Relaxed crystal structures

Sr2BiI (R-3m), relaxed in PBE:
{"group": "R-3m", "cell": {"a": 4.938, "c": 23.865}, "sites": [["Bi", "3a", 0, 0, 0], ["I", "3b", 0, 0, 0.5], ["Sr", "6c", 0, 0, 0.2623]]}

K2BiIO6 (Fm-3m), relaxed in PBE:
{"group": "Fm-3m", "cell": {"a": 8.482}, "sites": [["I", "4a", 0, 0, 0], ["Bi", "4b", 0.5, 0.5, 0.5], ["K", "8c", 0.25, 0.25, 0.25], ["O", "24e", 0.2265, 0, 0]]}

K2BiIO6 (R-3), relaxed in PBE:
{"group": "R-3", "cell": {"a": 5.999, "c": 14.674}, "sites": [["K", "6c", 0, 0, 0.2501], ["Bi", "3a", 0, 0, 0], ["I", "3b", 0, 0, 0.5], ["O", "18f", 0.0318, 0.4993, 0.2422]]}

Cs3Bi2I6Cl3 (P-3m1), relaxed in PBE:
{"group": "P-3m1", "cell": {"a": 8.433, "c": 10.32}, "sites": [["Cs", "1a", 0, 0, 0], ["Cs", "2d", "1/3", "2/3", 0.6943], ["Bi", "2d", "1/3", "2/3", 0.1613], ["Cl", "3e", 0.5, 0, 0], ["I", "6i", 0.1654, 0.8346, 0.3224]]}

CaBiO2I (Cmcm), relaxed in PBE:
{"group": "Cmcm", "cell": {"a": 5.791, "b": 13.52, "c": 5.717}, "sites": [["Ca", "4c", 0, 0.4206, 0.25], ["Bi", "4c", 0, 0.0779, 0.25], ["I", "4c", 0, 0.7423, 0.25], ["O", "8e", 0.2395, 0, 0]]}

EuBiO2I (Cmcm), relaxed in PBE:
{"group": "Cmcm", "cell": {"a": 5.872, "b": 13.646, "c": 5.793}, "sites": [["Eu", "4c", 0, 0.4081, 0.25], ["Bi", "4c", 0, 0.0761, 0.25], ["I", "4c", 0, 0.7456, 0.25], ["O", "8e", 0.2381, 0, 0]]}

Ba3BiI3 (Pm-3m), relaxed in PBE:
{"group": "Pm-3m", "cell": {"a": 7.089}, "sites": [["Bi", "1a", 0, 0, 0], ["Ba", "3d", 0.5, 0, 0], ["I", "3c", 0, 0.5, 0.5]]}
